Relaxed structures from a DFT study of the gas-phase ligand exchange Ti(N(CH3)2)3Cp + AlH3 → TiH(N(CH3)2)2Cp + AlH2(N(CH3)2)

They can include metastable forms and fragments. Learned potentials proposed many of the starting structures.

A free molecule (11 C, 23 H, 3 N and 1 Ti atoms, singlet), relaxed in ωB97X-D3(BJ):
38
pbc="F F F"
Ti 0.154 -0.287 -0.018
C -0.561 -0.238 3.013
H -1.598 -0.164 3.396
H -0.278 -1.296 3.031
H 0.087 0.3 3.735
N -0.455 0.329 1.686
C -0.851 1.733 1.718
H -1.87 1.845 2.137
H -0.166 2.331 2.35
H -0.85 2.167 0.71
C -2.778 -0.027 -0.588
H -3.294 0.769 -1.16
H -3.388 -0.948 -0.686
H -2.766 0.259 0.471
N -1.429 -0.233 -1.075
C -1.424 -0.637 -2.466
H -0.397 -0.761 -2.84
H -1.914 0.125 -3.103
H -1.964 -1.593 -2.624
C 2.309 1.687 0.002
H 2.466 1.132 0.94
H 3.217 1.566 -0.625
H 2.237 2.761 0.268
N 1.108 1.239 -0.668
C 0.788 2.058 -1.815
H 1.579 2.014 -2.593
H 0.679 3.124 -1.528
H -0.158 1.735 -2.268
C 1.562 -1.85 1.167
H 1.917 -1.598 2.166
C 0.347 -2.52 0.851
H -0.396 -2.885 1.56
C 0.261 -2.631 -0.555
H -0.564 -3.075 -1.11
C 1.4 -2.004 -1.111
H 1.623 -1.89 -2.172
C 2.211 -1.536 -0.044
H 3.153 -1.001 -0.151

A free molecule (9 C, 18 H, 2 N and 1 Ti atoms, singlet), relaxed in ωB97X-D3(BJ):
30
pbc="F F F"
Ti 0.09 -0.495 -0.185
C 2.412 0.876 -0.134
H 2.557 1.968 -0.02
H 2.089 0.686 -1.172
H 3.392 0.381 -0.004
N 1.428 0.367 0.815
C 1.826 0.585 2.184
H 1.052 0.235 2.88
H 1.993 1.662 2.382
H 2.769 0.057 2.423
C -1.604 0.455 -2.389
H -1.702 -0.636 -2.482
H -1.291 0.838 -3.379
H -2.605 0.878 -2.168
N -0.634 0.803 -1.369
C -0.452 2.237 -1.267
H 0.245 2.485 -0.455
H -1.411 2.749 -1.053
H -0.056 2.663 -2.21
C -2.055 -1.034 0.618
H -2.887 -0.381 0.355
C -1.603 -2.149 -0.12
H -2.023 -2.514 -1.058
C -0.472 -2.697 0.544
H 0.108 -3.556 0.211
C -0.232 -1.922 1.698
H 0.584 -2.069 2.404
C -1.193 -0.876 1.735
H -1.263 -0.089 2.485
H 0.937 -1.508 -1.267

The products' complex (1 Al, 11 C, 26 H, 3 N and 1 Ti atoms, singlet), relaxed in ωB97X-D3(BJ):
42
pbc="F F F"
Ti 0.255 0.253 0.467
C -1.356 2.509 -0.182
H -1.19 3.426 0.421
H -0.583 2.482 -0.966
H -2.333 2.621 -0.689
N -1.318 1.313 0.641
C -2.325 1.367 1.678
H -2.328 0.439 2.262
H -2.149 2.211 2.376
H -3.333 1.51 1.241
C -1.494 -0.092 -2.151
H -2.16 -0.56 -1.416
H -1.81 0.957 -2.267
H -1.648 -0.603 -3.118
N -0.087 -0.18 -1.725
C 0.73 0.488 -2.744
H 0.534 0.068 -3.749
H 0.508 1.57 -2.799
H 1.8 0.362 -2.54
C 0.931 -2.801 1.208
H 1.969 -2.743 0.854
H 0.608 -3.855 1.113
H 0.898 -2.529 2.278
N 0.066 -1.925 0.415
C -1.333 -2.218 0.77
H -1.63 -3.225 0.425
H -2.016 -1.489 0.316
H -1.47 -2.159 1.863
C 2.605 0.438 0.031
H 3.059 -0.114 -0.79
C 1.986 1.716 -0.042
H 1.904 2.337 -0.933
C 1.498 2.043 1.247
H 0.965 2.952 1.522
C 1.787 0.958 2.112
H 1.557 0.903 3.174
C 2.486 -0.021 1.356
H 2.842 -0.974 1.738
Al 0.408 -2.017 -1.466
H -0.221 -0.213 1.993
H 1.984 -2.191 -1.705
H -0.597 -3.013 -2.218

The reactants' complex (1 Al, 11 C, 26 H, 3 N and 1 Ti atoms, singlet), relaxed in ωB97X-D3(BJ):
42
pbc="F F F"
Ti 0.13 -0.374 -0.152
C -1.411 -0.116 2.527
H -2.281 -0.631 2.082
H -0.787 -0.86 3.034
H -1.784 0.575 3.3
N -0.638 0.631 1.518
C -1.445 1.805 1.121
H -2.41 1.502 0.683
H -1.648 2.436 2.005
H -0.904 2.42 0.396
C -2.591 -0.675 -1.064
H -3.384 0.004 -1.428
H -2.779 -1.676 -1.503
H -2.71 -0.758 0.026
N -1.277 -0.17 -1.407
C -1.077 -0.109 -2.841
H -0.052 0.207 -3.077
H -1.779 0.606 -3.311
H -1.245 -1.097 -3.316
C 2.903 0.765 -0.88
H 3.317 -0.208 -0.599
H 3.266 1.013 -1.895
H 3.3 1.521 -0.18
N 1.451 0.768 -0.846
C 0.965 2.036 -1.395
H 1.363 2.182 -2.416
H 1.297 2.878 -0.764
H -0.13 2.054 -1.454
C 1.846 -1.916 0.498
H 2.811 -1.547 0.835
C 0.747 -2.152 1.344
H 0.755 -2.004 2.421
C -0.343 -2.583 0.545
H -1.345 -2.822 0.901
C 0.093 -2.624 -0.802
H -0.513 -2.9 -1.665
C 1.444 -2.195 -0.835
H 2.055 -2.082 -1.73
Al 0.975 1.406 2.433
H 1.453 2.632 1.508
H 0.327 1.856 3.839
H 2.038 0.201 2.546
